Relaxed structures from a DFT study of the ligand transfer O* + NbF5 → O-NbF4* + F*, which hands F to a top Ga atom (originally bonded to 3 O) on bare β-Ga2O3(010)

They can include metastable forms and reference structures, such as a clean host or a free molecule. Learned potentials proposed many of the starting structures, and made any amorphous part.

A slab (F5Ga48NbO72), relaxed in r2SCAN+rVV10 with the first 40 atoms held:
126
Lattice="11.595 0 0 -2.9132 11.8541 0 0 0 25" pbc="T T F"
O 1.456 0.069 6.014
O 7.253 0.069 6.014
O 1.499 3.641 6.036
O 7.296 3.641 6.036
O 4.134 3.983 6
O 9.931 3.983 6
O -1.263 7.878 6.001
O 4.535 7.878 6.001
O 1.372 8.219 6.035
O 7.17 8.219 6.035
O 1.416 11.791 6.014
O 7.213 11.791 6.014
Ga 1.415 1.8 6.404
Ga 7.213 1.8 6.404
Ga -0.049 4.481 6.366
Ga 5.748 4.481 6.366
Ga 2.92 7.38 6.366
Ga 8.718 7.38 6.366
Ga 1.456 10.06 6.404
Ga 7.253 10.06 6.404
Ga 4.34 0.983 7.488
Ga 10.137 0.983 7.488
Ga 3.006 4.064 7.471
Ga 8.803 4.064 7.471
Ga -0.135 7.796 7.471
Ga 5.663 7.796 7.471
Ga -1.469 10.877 7.488
Ga 4.329 10.877 7.488
O 0.099 5.854 7.574
O 5.896 5.854 7.574
O 2.772 6.006 7.574
O 8.57 6.006 7.574
O 0.068 2.008 7.723
O 5.866 2.008 7.723
O 2.818 2.07 7.684
O 8.616 2.07 7.684
O 0.053 9.79 7.684
O 5.85 9.79 7.684
O 2.803 9.852 7.723
O 8.6 9.852 7.723
O 9.996 4.08 9.037
O 10.092 0.02 9.106
O 1.551 3.889 9.112
O 7.371 3.883 9.095
O 4.166 4.069 9.081
O -1.305 7.802 9.063
O 4.491 7.774 9.085
O 7.094 7.982 9.131
O -1.417 11.842 9.108
O 1.377 11.842 9.059
O 4.371 11.824 9.122
Ga 1.329 1.901 9.235
Ga 7.148 1.886 9.219
Ga 0.007 4.94 9.195
Ga 5.803 4.894 9.183
Ga 2.875 6.918 9.217
Ga 8.66 6.968 9.179
O 1.324 7.981 9.155
Ga 1.561 9.944 9.244
Ga 7.33 9.959 9.221
Ga 4.339 1.04 10.523
Ga 8.809 4.061 10.512
Ga 10.132 1.038 10.633
O 2.77 2.063 10.635
O 8.584 2.089 10.627
Ga 2.944 4.009 10.556
Ga 5.66 7.787 10.602
Ga -0.136 7.857 10.571
Ga -1.457 10.865 10.648
O 0.163 1.869 10.724
O 5.935 1.937 10.69
O 5.799 5.865 10.714
O 0.062 5.957 10.702
O 8.605 5.952 10.678
O 0.106 9.825 10.707
O 5.904 9.794 10.666
O 2.719 10.001 10.744
O 8.526 9.979 10.721
Ga 4.344 10.828 10.687
O 2.877 5.917 10.752
O 10.04 3.998 12.002
O 1.53 3.888 12.065
O 7.301 3.857 12.111
O -1.409 7.949 12.086
O 4.467 7.878 12.14
O 7.143 7.973 12.128
O 7.412 0.038 12.172
O 10.064 0.093 12.223
O 4.183 0.19 12.154
Ga 7.24 1.928 12.205
O 4.303 3.69 12.24
O 1.366 8.04 12.181
Ga 7.227 10.003 12.17
Ga 5.759 4.895 12.305
Ga -0.014 4.954 12.293
Ga 2.898 6.95 12.345
Ga 8.671 6.894 12.294
Ga 1.547 10.043 12.306
O -1.448 11.753 12.31
Ga 1.241 1.883 12.354
Ga 4.33 1.744 13.185
Ga 8.753 4.13 13.376
Ga -0.067 7.724 13.427
Ga 2.824 4.15 13.453
Ga 5.808 7.653 13.496
Ga -1.607 10.377 13.518
Ga 10.141 1.312 13.631
O 5.83 9.677 13.644
O 0.072 2.169 13.708
O 8.616 2.307 13.698
O 6.021 1.541 13.762
O 2.749 2.32 13.827
O 2.847 5.872 13.795
O 5.738 5.885 13.772
O 8.659 5.857 13.767
O -0.008 5.984 13.772
O 8.282 9.972 13.794
O 2.619 10.135 13.772
Ga 3.661 11.544 13.793
O -0.089 9.531 13.872
F 4.953 11.521 15.117
F 10.214 0.176 15.179
F 6.676 8.066 15.206
Nb 6.656 10.118 15.289
F 8.19 9.87 16.335
F 5.602 9.776 16.763

A slab (F5Ga48NbO72), relaxed in r2SCAN+rVV10 with the first 40 atoms held:
126
Lattice="11.595 0 0 -2.9132 11.8541 0 0 0 25" pbc="T T F"
O 1.456 0.069 6.014
O 7.253 0.069 6.014
O 1.499 3.641 6.036
O 7.296 3.641 6.036
O 4.134 3.983 6
O 9.931 3.983 6
O -1.263 7.878 6.001
O 4.535 7.878 6.001
O 1.372 8.219 6.035
O 7.17 8.219 6.035
O 1.416 11.791 6.014
O 7.213 11.791 6.014
Ga 1.415 1.8 6.404
Ga 7.213 1.8 6.404
Ga -0.049 4.481 6.366
Ga 5.748 4.481 6.366
Ga 2.92 7.38 6.366
Ga 8.718 7.38 6.366
Ga 1.456 10.06 6.404
Ga 7.253 10.06 6.404
Ga 4.34 0.983 7.488
Ga 10.137 0.983 7.488
Ga 3.006 4.064 7.471
Ga 8.803 4.064 7.471
Ga -0.135 7.796 7.471
Ga 5.663 7.796 7.471
Ga -1.469 10.877 7.488
Ga 4.329 10.877 7.488
O 0.099 5.854 7.574
O 5.896 5.854 7.574
O 2.772 6.006 7.574
O 8.57 6.006 7.574
O 0.068 2.008 7.723
O 5.866 2.008 7.723
O 2.818 2.07 7.684
O 8.616 2.07 7.684
O 0.053 9.79 7.684
O 5.85 9.79 7.684
O 2.803 9.852 7.723
O 8.6 9.852 7.723
O 9.984 4.083 9.05
O 4.295 -0.001 9.086
O 10.09 0.012 9.104
O 1.553 3.885 9.127
O 7.358 3.878 9.112
O 4.17 4.068 9.064
O -1.314 7.799 9.066
O 4.483 7.792 9.072
O 1.307 7.984 9.134
O 7.094 7.985 9.129
O -1.416 11.84 9.1
O 4.377 11.836 9.105
Ga 1.33 1.903 9.238
Ga 7.131 1.896 9.246
Ga 0.003 4.937 9.203
Ga 5.797 4.903 9.183
Ga 2.861 6.94 9.201
Ga 8.655 6.956 9.185
Ga 1.545 9.95 9.236
Ga 7.332 9.957 9.204
Ga 8.795 4.036 10.536
Ga 4.321 1.021 10.591
Ga 10.117 1.04 10.626
O 8.566 2.065 10.642
Ga 2.977 4.028 10.56
Ga -0.141 7.849 10.57
Ga 5.647 7.799 10.58
Ga -1.447 10.849 10.625
Ga 4.34 10.848 10.642
O 0.159 1.844 10.724
O 5.937 1.867 10.731
O 2.752 2.03 10.666
O 5.838 5.904 10.695
O 0.038 5.954 10.717
O 2.847 5.951 10.725
O 8.624 5.951 10.693
O 0.108 9.803 10.687
O 5.898 9.797 10.668
O 2.744 9.965 10.721
O 8.533 9.963 10.7
O 10.046 3.974 12.019
O 7.309 3.847 12.096
O 1.534 3.875 12.07
O 4.252 3.874 12.062
O 4.466 7.886 12.147
O -1.417 8 12.124
O 7.155 7.994 12.144
Ga 7.25 10.002 12.128
O 4.177 0.053 12.19
O 10.044 0.076 12.22
O 1.362 8.016 12.171
O 4.461 11.826 12.21
Ga 1.298 1.868 12.319
Ga 7.144 1.891 12.324
Ga -0.001 4.926 12.304
Ga 5.774 4.899 12.276
Ga 2.902 6.915 12.343
Ga 8.686 6.894 12.301
Ga 1.611 9.984 12.297
O -1.456 11.693 12.3
Ga 4.359 1.415 13.419
Ga 2.914 4.115 13.389
Ga 8.74 4.119 13.375
Ga -0.045 7.702 13.445
Ga 5.822 7.625 13.47
Ga -1.578 10.279 13.459
Ga 10.175 1.339 13.594
O 0.141 2.113 13.7
O 2.82 2.27 13.743
O 8.636 2.294 13.716
O 5.799 9.688 13.673
Ga 4.198 10.8 13.7
O 6.008 1.774 13.804
O 2.841 5.84 13.792
O 5.761 5.874 13.769
O 8.656 5.852 13.768
O -0.025 5.966 13.777
O 8.279 9.95 13.774
O 2.671 9.964 13.787
O -0.067 9.49 13.941
F 10.252 0.168 15.16
F 6.77 8.092 15.188
Nb 6.866 10.093 15.349
F 5.046 11.288 15.296
F 8.496 9.939 16.244
F 6.073 9.778 16.981

A slab (F5Ga48NbO72), relaxed in r2SCAN+rVV10 with the first 40 atoms held:
126
Lattice="11.595 0 0 -2.9132 11.8541 0 0 0 25" pbc="T T F"
O 1.456 0.069 6.014
O 7.253 0.069 6.014
O 1.499 3.641 6.036
O 7.296 3.641 6.036
O 4.134 3.983 6
O 9.931 3.983 6
O -1.263 7.878 6.001
O 4.535 7.878 6.001
O 1.372 8.219 6.035
O 7.17 8.219 6.035
O 1.416 11.791 6.014
O 7.213 11.791 6.014
Ga 1.415 1.8 6.404
Ga 7.213 1.8 6.404
Ga -0.049 4.481 6.366
Ga 5.748 4.481 6.366
Ga 2.92 7.38 6.366
Ga 8.718 7.38 6.366
Ga 1.456 10.06 6.404
Ga 7.253 10.06 6.404
Ga 4.34 0.983 7.488
Ga 10.137 0.983 7.488
Ga 3.006 4.064 7.471
Ga 8.803 4.064 7.471
Ga -0.135 7.796 7.471
Ga 5.663 7.796 7.471
Ga -1.469 10.877 7.488
Ga 4.329 10.877 7.488
O 0.099 5.854 7.574
O 5.896 5.854 7.574
O 2.772 6.006 7.574
O 8.57 6.006 7.574
O 0.068 2.008 7.723
O 5.866 2.008 7.723
O 2.818 2.07 7.684
O 8.616 2.07 7.684
O 0.053 9.79 7.684
O 5.85 9.79 7.684
O 2.803 9.852 7.723
O 8.6 9.852 7.723
O 4.48 7.794 9.05
O 4.292 0.014 9.092
O 10.091 0.008 9.09
O 1.539 3.862 9.12
O 7.356 3.882 9.113
O 4.173 4.08 9.05
O 9.97 4.063 9.067
O -1.323 7.803 9.058
O 1.289 7.992 9.126
O 7.101 7.997 9.135
O -1.416 11.818 9.128
O 4.383 11.833 9.129
Ga 7.141 1.893 9.23
Ga -0.005 4.91 9.189
Ga 5.797 4.922 9.198
Ga 8.648 6.95 9.191
Ga 2.857 6.961 9.179
Ga 1.53 9.965 9.163
Ga 1.327 1.879 9.257
Ga 7.341 9.96 9.258
Ga 2.971 4.034 10.532
Ga 10.113 1.002 10.614
Ga 4.326 1.065 10.594
O 2.762 2.054 10.649
Ga 8.769 4.039 10.555
Ga -0.163 7.808 10.556
Ga 5.642 7.846 10.56
O 2.782 9.952 10.621
O 5.955 1.874 10.703
O 8.553 2.034 10.677
O 0.009 5.911 10.707
O 2.763 5.945 10.673
O 5.838 5.944 10.699
O 8.647 5.96 10.71
O 0.1 9.817 10.672
O 5.897 9.817 10.694
Ga -1.484 10.867 10.702
Ga 4.375 10.882 10.706
O 0.166 1.785 10.773
O 8.504 10.011 10.77
O 7.341 3.92 12.048
O 4.219 4.004 12.006
Ga 1.541 10.013 11.981
O 1.495 3.837 12.088
O 10.043 3.874 12.07
O -1.386 7.933 12.094
O 4.349 7.918 12.051
O 1.305 8.022 12.135
O 7.121 8.021 12.145
O 4.255 0.08 12.178
O 9.944 0.079 12.237
Ga 7.095 1.915 12.305
Ga -0.027 4.885 12.283
Ga 5.776 4.939 12.304
Ga 2.841 6.885 12.28
Ga 8.644 6.941 12.314
O -1.305 11.731 12.344
Ga 1.35 1.847 12.378
Ga 7.324 9.998 12.365
O 4.291 11.759 12.387
Ga 10.135 1.479 13.423
Ga 2.917 4.129 13.364
Ga 8.695 4.152 13.387
Ga -0.089 7.602 13.405
Ga 5.676 7.735 13.394
Ga 4.383 1.393 13.524
O 5.89 2.272 13.617
O 2.404 9.959 13.64
O 2.822 2.299 13.701
O 0.178 1.86 13.819
O 8.587 2.314 13.764
O -0.01 5.885 13.78
O 2.829 5.861 13.762
O 8.682 5.881 13.777
O 5.779 6.001 13.766
O 5.705 9.557 13.772
O 8.446 9.913 13.831
Ga 4.195 10.547 13.801
Ga -1.569 10.639 13.815
O -0.108 9.307 14.195
F 4.606 0.285 15.047
F -0.548 11.336 15.235
Nb 1.316 10.176 15.282
F 3.579 10.621 15.572
F 1.796 8.457 15.781
F 1.222 10.567 17.081

A slab (F5Ga48NbO72), relaxed in r2SCAN+rVV10 with the first 40 atoms held:
126
Lattice="11.595 0 0 -2.9132 11.8541 0 0 0 25" pbc="T T F"
O 1.456 0.069 6.014
O 7.253 0.069 6.014
O 1.499 3.641 6.036
O 7.296 3.641 6.036
O 4.134 3.983 6
O 9.931 3.983 6
O -1.263 7.878 6.001
O 4.535 7.878 6.001
O 1.372 8.219 6.035
O 7.17 8.219 6.035
O 1.416 11.791 6.014
O 7.213 11.791 6.014
Ga 1.415 1.8 6.404
Ga 7.213 1.8 6.404
Ga -0.049 4.481 6.366
Ga 5.748 4.481 6.366
Ga 2.92 7.38 6.366
Ga 8.718 7.38 6.366
Ga 1.456 10.06 6.404
Ga 7.253 10.06 6.404
Ga 4.34 0.983 7.488
Ga 10.137 0.983 7.488
Ga 3.006 4.064 7.471
Ga 8.803 4.064 7.471
Ga -0.135 7.796 7.471
Ga 5.663 7.796 7.471
Ga -1.469 10.877 7.488
Ga 4.329 10.877 7.488
O 0.099 5.854 7.574
O 5.896 5.854 7.574
O 2.772 6.006 7.574
O 8.57 6.006 7.574
O 0.068 2.008 7.723
O 5.866 2.008 7.723
O 2.818 2.07 7.684
O 8.616 2.07 7.684
O 0.053 9.79 7.684
O 5.85 9.79 7.684
O 2.803 9.852 7.723
O 8.6 9.852 7.723
O 4.192 4.078 9.03
O 9.985 4.078 9.049
O 4.479 7.789 9.045
O 4.297 0.005 9.104
O 10.109 0.034 9.133
O 1.559 3.867 9.121
O 7.374 3.883 9.097
O -1.311 7.805 9.079
O 7.099 7.981 9.106
O -1.412 11.81 9.141
O 4.38 11.833 9.103
Ga 1.31 1.871 9.211
Ga 7.155 1.891 9.233
Ga 0.007 4.919 9.186
Ga 5.82 4.911 9.182
Ga 2.856 6.965 9.185
Ga 8.655 6.953 9.195
O 1.295 8 9.157
Ga 1.534 9.958 9.198
Ga 7.35 9.972 9.243
Ga 8.78 4.036 10.536
Ga 3.019 4.061 10.501
Ga 5.664 7.808 10.538
Ga 4.364 1.02 10.626
O 2.8 2.055 10.611
Ga -0.17 7.834 10.599
Ga 4.408 10.849 10.642
Ga 10.111 1.022 10.707
O 0.141 1.889 10.732
O 5.942 1.906 10.692
O 8.551 2.042 10.653
O 0.065 5.937 10.696
O 2.765 5.947 10.686
O 5.834 5.909 10.689
O 8.674 5.966 10.715
O 0.128 9.805 10.74
O 5.918 9.775 10.667
O 2.794 9.945 10.657
O 8.546 9.921 10.718
Ga -1.468 10.826 10.717
O 10.048 3.892 11.999
O 4.207 3.987 12.011
O 4.374 7.876 12.023
Ga 1.525 1.885 12.099
O 1.489 3.805 12.1
O 7.331 3.905 12.051
O 7.138 7.937 12.109
Ga 1.657 10.008 12.111
O 1.461 0.036 12.242
O 4.202 0.036 12.216
Ga -0.036 4.872 12.226
O -1.274 7.856 12.21
O 4.3 11.788 12.242
Ga 7.07 1.931 12.308
Ga 5.782 4.918 12.298
Ga 2.871 6.871 12.307
Ga 8.702 6.923 12.345
O 1.378 8.075 12.301
Ga 7.354 9.89 12.294
O 7.033 11.838 12.252
Ga 2.917 4.095 13.373
Ga 8.753 4.113 13.354
Ga 5.689 7.678 13.375
Ga -0.004 7.468 13.536
Ga 4.321 1.261 13.647
O 5.826 2.156 13.629
O 2.744 2.235 13.671
O 8.588 2.31 13.675
O 5.725 9.47 13.736
O 8.574 9.784 13.656
Ga 4.377 10.667 13.706
O 0.033 5.723 13.79
O 2.838 5.826 13.778
O 8.704 5.834 13.784
O 5.767 5.954 13.773
Ga 9.738 0.93 13.874
O 2.56 10.14 13.864
Ga -2.206 11.332 13.873
O -0.165 0.96 14.464
F -0.46 10.991 14.593
F 5.399 11.816 14.802
O 0.451 8.589 14.929
F 4.496 0.274 15.276
Nb 1.259 10.097 15.481
F 2.771 9.558 16.414
F 0.428 10.477 17.092

A slab (F5Ga48NbO72), relaxed in r2SCAN+rVV10 with the first 40 atoms held:
126
Lattice="11.595 0 0 -2.9132 11.8541 0 0 0 25" pbc="T T F"
O 1.456 0.069 6.014
O 7.253 0.069 6.014
O 1.499 3.641 6.036
O 7.296 3.641 6.036
O 4.134 3.983 6
O 9.931 3.983 6
O -1.263 7.878 6.001
O 4.535 7.878 6.001
O 1.372 8.219 6.035
O 7.17 8.219 6.035
O 1.416 11.791 6.014
O 7.213 11.791 6.014
Ga 1.415 1.8 6.404
Ga 7.213 1.8 6.404
Ga -0.049 4.481 6.366
Ga 5.748 4.481 6.366
Ga 2.92 7.38 6.366
Ga 8.718 7.38 6.366
Ga 1.456 10.06 6.404
Ga 7.253 10.06 6.404
Ga 4.34 0.983 7.488
Ga 10.137 0.983 7.488
Ga 3.006 4.064 7.471
Ga 8.803 4.064 7.471
Ga -0.135 7.796 7.471
Ga 5.663 7.796 7.471
Ga -1.469 10.877 7.488
Ga 4.329 10.877 7.488
O 0.099 5.854 7.574
O 5.896 5.854 7.574
O 2.772 6.006 7.574
O 8.57 6.006 7.574
O 0.068 2.008 7.723
O 5.866 2.008 7.723
O 2.818 2.07 7.684
O 8.616 2.07 7.684
O 0.053 9.79 7.684
O 5.85 9.79 7.684
O 2.803 9.852 7.723
O 8.6 9.852 7.723
O 4.193 4.072 9.035
O 4.47 7.785 9.045
O 4.291 0.016 9.101
O 10.092 0.022 9.108
O 1.55 3.867 9.125
O 7.377 3.886 9.098
O 9.982 4.07 9.054
O -1.325 7.802 9.058
O 1.298 7.993 9.146
O 7.094 7.985 9.113
O -1.427 11.828 9.126
O 4.366 11.815 9.141
Ga 7.151 1.884 9.231
Ga 0.003 4.912 9.185
Ga 5.817 4.911 9.186
Ga 2.851 6.946 9.188
Ga 8.645 6.952 9.191
Ga 1.539 9.963 9.176
Ga 7.329 9.969 9.249
Ga 1.316 1.882 9.251
Ga 3.013 4.022 10.511
Ga 8.78 4.051 10.541
Ga 5.659 7.822 10.533
Ga 4.343 1.083 10.591
O 2.769 2.077 10.635
Ga -0.182 7.82 10.56
O 0.07 9.803 10.624
Ga 10.09 1.01 10.655
O 5.953 1.927 10.694
O 8.544 2.044 10.669
O 0.069 5.944 10.682
O 2.788 5.918 10.685
O 5.844 5.918 10.692
O 8.688 5.98 10.718
O 5.892 9.779 10.667
O 2.727 9.975 10.702
O 8.526 9.954 10.734
Ga 4.362 10.837 10.712
Ga -1.498 10.866 10.697
O 0.126 1.84 10.763
O 7.343 3.92 12.046
O 10.057 3.933 12.008
O 4.21 3.97 12.034
O 4.414 7.883 12.031
Ga 1.383 10.066 11.999
O 1.429 3.809 12.149
O 7.194 7.967 12.132
O 1.655 0.009 12.237
O 4.351 0.125 12.195
O -1.252 7.898 12.191
O 1.448 8.065 12.243
O 7.014 11.841 12.201
Ga 1.302 1.882 12.308
Ga 7.103 1.939 12.294
Ga -0.043 4.948 12.256
Ga 5.782 4.92 12.299
Ga 2.908 6.877 12.283
Ga 8.747 6.936 12.347
Ga 7.384 9.913 12.338
O 4.307 11.772 12.346
Ga 2.881 4.133 13.37
Ga 8.752 4.15 13.355
Ga 5.735 7.679 13.369
Ga 4.352 1.441 13.529
Ga 0.089 7.614 13.505
O 0.34 9.933 13.562
Ga 9.91 1.07 13.707
O 5.919 2.196 13.67
O 2.751 2.296 13.713
O 8.642 2.345 13.685
O 5.813 9.469 13.746
O 8.56 9.953 13.745
O 0.017 5.86 13.783
O 2.85 5.86 13.771
O 8.693 5.863 13.795
O 5.778 5.956 13.774
O 0.12 1.263 13.931
Ga 4.589 10.774 13.866
Ga -2 11.362 13.881
O 2.946 10.258 14.638
F 8.727 0.01 14.823
F 4.283 0.407 15.175
F 0.728 8.249 15.216
Nb 1.181 10.288 15.178
F -0.841 11.15 15.347
F 1.04 10.027 17.011

A slab (F5Ga48NbO72), relaxed in r2SCAN+rVV10 with the first 40 atoms held:
126
Lattice="11.595 0 0 -2.9132 11.8541 0 0 0 25" pbc="T T F"
O 1.456 0.069 6.014
O 7.253 0.069 6.014
O 1.499 3.641 6.036
O 7.296 3.641 6.036
O 4.134 3.983 6
O 9.931 3.983 6
O -1.263 7.878 6.001
O 4.535 7.878 6.001
O 1.372 8.219 6.035
O 7.17 8.219 6.035
O 1.416 11.791 6.014
O 7.213 11.791 6.014
Ga 1.415 1.8 6.404
Ga 7.213 1.8 6.404
Ga -0.049 4.481 6.366
Ga 5.748 4.481 6.366
Ga 2.92 7.38 6.366
Ga 8.718 7.38 6.366
Ga 1.456 10.06 6.404
Ga 7.253 10.06 6.404
Ga 4.34 0.983 7.488
Ga 10.137 0.983 7.488
Ga 3.006 4.064 7.471
Ga 8.803 4.064 7.471
Ga -0.135 7.796 7.471
Ga 5.663 7.796 7.471
Ga -1.469 10.877 7.488
Ga 4.329 10.877 7.488
O 0.099 5.854 7.574
O 5.896 5.854 7.574
O 2.772 6.006 7.574
O 8.57 6.006 7.574
O 0.068 2.008 7.723
O 5.866 2.008 7.723
O 2.818 2.07 7.684
O 8.616 2.07 7.684
O 0.053 9.79 7.684
O 5.85 9.79 7.684
O 2.803 9.852 7.723
O 8.6 9.852 7.723
O 4.206 4.06 9.024
O -1.328 7.805 9.038
O 4.466 7.79 9.044
O 4.285 0.023 9.108
O 10.088 0.027 9.109
O 1.553 3.856 9.132
O 7.374 3.879 9.105
O 9.983 4.063 9.056
O 1.299 7.998 9.117
O 7.089 7.989 9.112
O -1.431 11.827 9.13
O 4.366 11.818 9.143
Ga 7.142 1.884 9.236
Ga 0.006 4.903 9.19
Ga 5.823 4.914 9.186
Ga 2.85 6.948 9.182
Ga 8.643 6.958 9.184
Ga 1.541 9.973 9.18
Ga 7.318 9.973 9.246
Ga 1.312 1.877 9.256
Ga 3.034 4.011 10.494
Ga 8.789 4.05 10.546
Ga -0.16 7.815 10.516
Ga 5.649 7.829 10.536
Ga 4.331 1.049 10.627
O 0.067 9.82 10.627
Ga 10.088 1.007 10.66
O 5.943 1.896 10.708
O 2.765 2.072 10.661
O 8.546 2.052 10.677
O 0.053 5.938 10.683
O 2.784 5.897 10.66
O 5.827 5.922 10.691
O 8.661 5.972 10.7
O 5.88 9.787 10.669
O 2.718 9.998 10.713
O 8.506 9.972 10.734
Ga 4.355 10.85 10.722
Ga -1.508 10.863 10.703
O 0.127 1.833 10.775
O 7.333 3.924 12.046
O 4.2 3.977 12.027
O 10.061 3.978 12.039
O 4.387 7.884 12.03
Ga 1.369 10.035 12.02
O -1.326 7.943 12.078
O 1.414 8.02 12.063
O 7.163 7.97 12.119
O 4.323 0.076 12.244
O 1.378 3.823 12.212
O 7.013 11.849 12.214
Ga 1.301 1.885 12.323
Ga 7.094 1.944 12.302
Ga 5.771 4.925 12.298
Ga -0.05 5.017 12.307
Ga 2.886 6.858 12.254
Ga 8.715 6.939 12.317
Ga 7.372 9.915 12.337
O -1.259 11.846 12.256
O 4.308 11.784 12.361
Ga 2.876 4.13 13.366
Ga 8.728 4.164 13.358
Ga 5.707 7.686 13.367
Ga 0.023 7.77 13.366
Ga 4.347 1.423 13.563
Ga 9.913 1.09 13.713
O 5.901 2.216 13.661
O 2.749 2.296 13.705
O 8.636 2.357 13.69
O 5.806 9.477 13.74
O 0.445 9.634 13.684
O 8.562 9.931 13.737
O 2.838 5.862 13.755
O 8.691 5.885 13.781
O 5.771 5.962 13.772
O 0.014 6.05 13.787
Ga 4.61 10.806 13.89
Ga -2.016 11.353 13.892
O 0.122 1.253 13.954
O 3.004 10.336 14.731
F 8.762 0.023 14.843
F 4.261 0.429 15.165
Nb 1.271 10.267 15.346
F -0.79 11.073 15.298
F 1.122 8.436 15.787
F 1.179 10.577 17.171

A slab (F5Ga48NbO72), relaxed in r2SCAN+rVV10 with the first 40 atoms held:
126
Lattice="11.595 0 0 -2.9132 11.8541 0 0 0 25" pbc="T T F"
O 1.456 0.069 6.014
O 7.253 0.069 6.014
O 1.499 3.641 6.036
O 7.296 3.641 6.036
O 4.134 3.983 6
O 9.931 3.983 6
O -1.263 7.878 6.001
O 4.535 7.878 6.001
O 1.372 8.219 6.035
O 7.17 8.219 6.035
O 1.416 11.791 6.014
O 7.213 11.791 6.014
Ga 1.415 1.8 6.404
Ga 7.213 1.8 6.404
Ga -0.049 4.481 6.366
Ga 5.748 4.481 6.366
Ga 2.92 7.38 6.366
Ga 8.718 7.38 6.366
Ga 1.456 10.06 6.404
Ga 7.253 10.06 6.404
Ga 4.34 0.983 7.488
Ga 10.137 0.983 7.488
Ga 3.006 4.064 7.471
Ga 8.803 4.064 7.471
Ga -0.135 7.796 7.471
Ga 5.663 7.796 7.471
Ga -1.469 10.877 7.488
Ga 4.329 10.877 7.488
O 0.099 5.854 7.574
O 5.896 5.854 7.574
O 2.772 6.006 7.574
O 8.57 6.006 7.574
O 0.068 2.008 7.723
O 5.866 2.008 7.723
O 2.818 2.07 7.684
O 8.616 2.07 7.684
O 0.053 9.79 7.684
O 5.85 9.79 7.684
O 2.803 9.852 7.723
O 8.6 9.852 7.723
O 4.192 4.078 9.03
O 9.985 4.078 9.049
O 4.479 7.789 9.045
O 4.297 0.005 9.104
O 10.109 0.034 9.133
O 1.559 3.867 9.121
O 7.375 3.883 9.097
O -1.311 7.805 9.079
O 7.099 7.981 9.106
O -1.411 11.81 9.141
O 4.38 11.833 9.103
Ga 1.31 1.871 9.211
Ga 7.155 1.891 9.233
Ga 0.007 4.919 9.186
Ga 5.82 4.911 9.181
Ga 2.856 6.965 9.185
Ga 8.655 6.953 9.195
O 1.295 8 9.157
Ga 1.534 9.958 9.198
Ga 7.35 9.972 9.243
Ga 8.78 4.035 10.536
Ga 3.019 4.061 10.501
Ga 5.664 7.808 10.538
Ga 4.364 1.02 10.627
O 2.8 2.055 10.611
Ga -0.17 7.834 10.598
Ga 4.408 10.849 10.642
Ga 10.111 1.022 10.707
O 0.141 1.889 10.732
O 5.942 1.906 10.692
O 8.551 2.042 10.652
O 0.065 5.937 10.696
O 2.766 5.947 10.686
O 5.834 5.909 10.689
O 8.674 5.966 10.715
O 0.128 9.805 10.74
O 5.918 9.775 10.667
O 2.794 9.945 10.657
O 8.546 9.921 10.718
Ga -1.468 10.826 10.717
O 10.049 3.891 11.999
O 4.208 3.987 12.011
O 4.375 7.876 12.023
Ga 1.525 1.885 12.099
O 1.489 3.805 12.1
O 7.331 3.905 12.051
O 7.138 7.937 12.109
Ga 1.657 10.008 12.111
O 1.461 0.036 12.243
O 4.202 0.036 12.216
Ga -0.036 4.872 12.226
O -1.274 7.856 12.21
O 4.3 11.788 12.243
Ga 7.07 1.931 12.308
Ga 5.782 4.918 12.298
Ga 2.872 6.871 12.307
Ga 8.702 6.923 12.345
O 1.378 8.075 12.302
Ga 7.354 9.89 12.294
O 7.033 11.838 12.252
Ga 2.917 4.095 13.373
Ga 8.754 4.113 13.354
Ga 5.689 7.678 13.375
Ga -0.004 7.468 13.536
Ga 4.321 1.261 13.648
O 5.826 2.155 13.63
O 2.744 2.235 13.671
O 8.588 2.309 13.675
O 5.725 9.47 13.737
O 8.574 9.784 13.656
Ga 4.377 10.667 13.706
O 0.034 5.723 13.79
O 2.838 5.826 13.778
O 8.704 5.834 13.784
O 5.767 5.954 13.773
Ga 9.738 0.93 13.874
O 2.559 10.141 13.864
Ga -2.207 11.332 13.874
O -0.166 0.959 14.465
F -0.461 10.992 14.595
F 5.399 11.816 14.802
O 0.451 8.589 14.929
F 4.495 0.274 15.276
Nb 1.259 10.097 15.481
F 2.771 9.558 16.413
F 0.429 10.476 17.094
